Relaxed structures from a DFT study of the gas-phase silylation RuF5 + Si2H6 → Ru(SiH3)F4 + SiH3F

They can include metastable forms and fragments. Learned potentials proposed many of the starting structures.

A free molecule (4 F, 3 H, 1 Ru and 1 Si atoms, doublet), relaxed in ωB97X-D3(BJ):
9
pbc="F F F"
Ru -0.893 0.565 0.52
F 0.218 2.008 0.718
F -1.401 1.182 -1.149
F -2.037 -0.849 0.345
F -0.422 -0.026 2.204
Si 0.931 -0.59 -0.54
H 0.294 -1.775 -1.145
H 1.859 -0.898 0.563
H 1.451 0.383 -1.517

The reactants' complex (5 F, 6 H, 1 Ru and 2 Si atoms, quartet), relaxed in ωB97X-D3(BJ):
14
pbc="F F F"
Ru -1.282 -0.38 1.215
F -1.676 0.793 -0.156
F -2.44 0.38 2.376
F 0.134 0.712 1.695
F -0.694 -1.64 2.409
F -2.507 -1.566 0.549
Si 1.179 -0.759 -0.51
H -0.205 -1.234 0.039
H 2.094 -0.929 0.634
H 1.324 -1.879 -1.471
Si 1.011 1.331 -1.522
H 2.333 1.516 -2.18
H 0.777 2.393 -0.525
H -0.049 1.262 -2.553
